Relaxed surfaces of ZnAs2O4 (P42/mbc)

Miller indices refer to the conventional cell with roughly a = 8.5 Å, c = 5.6 Å. A slab's termination, or an adsorbate's site, needn't be the most stable one. Unless it was free, the lattice is the bulk crystal's, which may come from another functional.

A (110) slab (16 As, 32 O and 8 Zn atoms), relaxed in r2SCAN with the first 16 atoms held:
56
Lattice="5.6563 0 0 0 11.8853 0 0 0 27.3205" pbc="T T F"
As 2.828 6.069 11.516
As 0 11.759 11.516
O 0 2.778 12.124
O 2.828 3.165 12.124
O 1.414 8.914 12.913
O 4.242 8.914 12.913
As 2.828 2.144 13.534
As 0 3.798 13.534
As 0 8.087 13.787
As 2.828 9.741 13.787
O 1.414 2.971 14.408
O 4.242 2.971 14.408
O 2.828 8.721 15.196
O 0 9.107 15.196
As 0 0.126 15.805
As 2.828 5.816 15.805
O 1.414 2.971 6.986
O 4.242 2.971 6.986
As 0 2.197 7.803
As 2.828 3.746 7.803
O 2.828 2.746 9.28
O 0 3.197 9.28
As 0 6.002 9.767
As 2.828 11.826 9.767
O 2.828 7.515 10.529
O 0 10.312 10.529
Zn 1.414 2.971 10.649
Zn 4.242 2.971 10.649
O 0 7.54 10.612
O 2.828 10.288 10.612
O 1.429 0.713 10.708
O 4.227 0.713 10.708
O 1.399 5.229 10.708
O 4.257 5.229 10.708
Zn 1.414 8.914 10.804
Zn 4.242 8.914 10.804
Zn 1.414 2.971 16.516
Zn 4.242 2.971 16.516
O 1.399 6.656 16.613
O 4.257 6.656 16.613
O 1.429 11.172 16.613
O 4.227 11.172 16.613
O 2.828 1.597 16.708
O 0 4.345 16.708
Zn 1.414 8.914 16.671
Zn 4.242 8.914 16.671
O 0 1.573 16.792
O 2.828 4.37 16.792
As 2.828 0.059 17.553
As 0 5.883 17.553
O 0 8.689 18.04
O 2.828 9.139 18.04
As 2.828 8.139 19.518
As 0 9.689 19.518
O 1.414 8.914 20.334
O 4.242 8.914 20.334

A (201) slab (32 As, 64 O and 16 Zn atoms), relaxed in r2SCAN:
112
Lattice="8.4042 0 0 0 14.0928 0 0 0 28.2276" pbc="T T F"
As 3.993 6.518 7.07
As 0.209 13.564 7.07
O 1.57 0.573 7.495
O 2.632 7.619 7.495
O 5.307 1.809 7.909
O 7.3 8.855 7.909
O 3.602 5.104 8.061
O 0.6 12.15 8.061
O 7.337 0.095 8.223
O 5.27 7.141 8.223
As 6.963 1.878 8.353
Zn 4.196 3.262 8.354
As 5.643 8.925 8.353
Zn 0.006 10.308 8.354
As 2.449 0.604 9.074
As 1.753 7.65 9.074
O 2.566 2.487 9.347
O 1.637 9.534 9.347
O 5.346 3.98 9.83
O 7.26 11.026 9.83
Zn 4.154 5.581 9.974
Zn 0.049 12.627 9.974
O 1.094 0.237 10.06
O 3.108 7.284 10.06
O 6.871 1.873 10.268
As 1.399 3.584 10.338
O 5.735 8.919 10.268
As 2.803 10.631 10.338
As 5.712 2.954 11.184
O 2.657 4.658 11.156
As 6.894 10 11.184
O 1.546 11.704 11.156
Zn 8.38 0.897 11.547
Zn 4.226 7.944 11.547
O 5.155 6.151 11.608
O 7.451 13.197 11.608
O 1.143 2.539 11.687
O 3.059 9.586 11.687
As 6.861 5.972 11.864
As 5.745 13.019 11.864
O 6.89 4.133 12.025
O 5.717 11.18 12.025
As 2.635 5.106 12.992
O 2.728 6.941 12.964
As 1.567 12.153 12.992
O 1.474 13.988 12.964
O 7.262 1.525 13.102
O 5.344 8.572 13.102
O 0.919 4.969 13.206
O 3.284 12.016 13.206
Zn 0.024 3.161 13.278
Zn 4.178 10.207 13.278
As 2.726 1.027 13.732
O 6.858 6.405 13.679
As 1.476 8.073 13.732
O 5.748 13.452 13.679
As 6.928 0.537 14.496
O 1.546 2.204 14.549
As 5.678 7.583 14.496
O 2.656 9.251 14.549
O 7.486 3.64 15.022
Zn 8.38 5.449 14.95
O 5.121 10.687 15.022
Zn 4.226 12.495 14.95
O 3.06 0.038 15.126
O 1.142 7.084 15.126
As 5.769 3.503 15.235
As 6.838 10.55 15.235
O 5.677 1.668 15.263
O 6.93 8.715 15.263
O 1.514 4.477 16.202
O 2.688 11.523 16.202
As 1.543 2.637 16.364
As 2.659 9.684 16.364
O 7.261 6.07 16.541
O 5.345 13.117 16.541
O 3.249 2.459 16.62
O 0.953 9.505 16.62
Zn 4.178 0.666 16.681
Zn 0.024 7.712 16.681
As 2.692 5.656 17.044
As 1.51 12.703 17.044
O 5.748 3.952 17.072
O 6.859 10.998 17.072
As 7.006 5.025 17.89
As 5.601 12.072 17.89
O 1.533 6.737 17.96
O 2.669 13.784 17.96
O 5.296 1.326 18.168
O 7.311 8.372 18.168
Zn 4.251 3.029 18.253
Zn 8.356 10.076 18.253
O 3.058 4.63 18.397
O 1.144 11.676 18.397
O 5.839 6.122 18.881
O 6.768 13.169 18.881
As 6.651 0.96 19.153
As 5.955 8.006 19.153
Zn 4.208 5.348 19.874
As 1.441 6.732 19.874
Zn 8.398 12.394 19.874
As 2.761 13.778 19.874
O 3.134 1.468 20.004
O 1.068 8.515 20.004
O 4.802 3.506 20.167
O 7.804 10.553 20.167
O 3.097 6.801 20.319
O 1.105 13.847 20.319
O 5.772 0.99 20.733
O 6.834 8.037 20.733
As 4.411 2.092 21.157
As 8.195 9.138 21.157

A (100) slab (16 As, 32 O and 8 Zn atoms), relaxed in r2SCAN:
56
Lattice="5.6563 0 0 0 8.4042 0 0 0 31.8056" pbc="T T F"
O 1.412 6.399 6.654
O 4.244 6.399 6.654
As 0 5.286 6.831
As 2.828 6.565 7.758
O 2.828 4.905 8.424
O 0 5.213 8.621
Zn 1.415 4.367 9.673
Zn 4.242 4.367 9.673
O 0 3.106 10.439
O 2.828 3.328 10.692
As 2.828 1.621 10.995
O 1.41 5.848 11.2
O 4.247 5.848 11.2
As 0 7.066 11.21
As 0 2.819 12.15
O 1.413 1.611 12.202
O 4.243 1.611 12.202
As 2.828 5.885 12.403
O 2.828 7.595 12.671
O 0 7.345 12.922
Zn 1.413 0.099 13.801
Zn 4.243 0.099 13.801
O 0 1.241 14.686
O 2.828 0.972 14.953
As 2.828 2.689 15.231
As 0 5.721 15.403
O 1.415 6.922 15.371
O 4.241 6.922 15.371
As 0 1.519 16.402
O 1.415 2.72 16.434
O 4.241 2.72 16.434
As 2.828 6.891 16.574
O 2.828 5.174 16.852
O 0 5.443 17.12
Zn 1.413 4.302 18.004
Zn 4.243 4.302 18.004
O 0 3.143 18.883
O 2.828 3.393 19.135
As 2.828 1.683 19.403
O 1.413 5.813 19.604
O 4.243 5.813 19.604
As 0 7.021 19.656
O 1.41 1.646 20.606
O 4.247 1.646 20.606
As 0 2.864 20.595
As 2.828 5.823 20.811
O 2.828 7.53 21.114
O 0 7.309 21.367
Zn 1.415 0.165 22.133
Zn 4.242 0.165 22.133
O 0 1.01 23.185
O 2.828 0.703 23.382
As 2.828 2.363 24.047
As 0 1.084 24.975
O 1.412 2.196 25.151
O 4.244 2.196 25.151
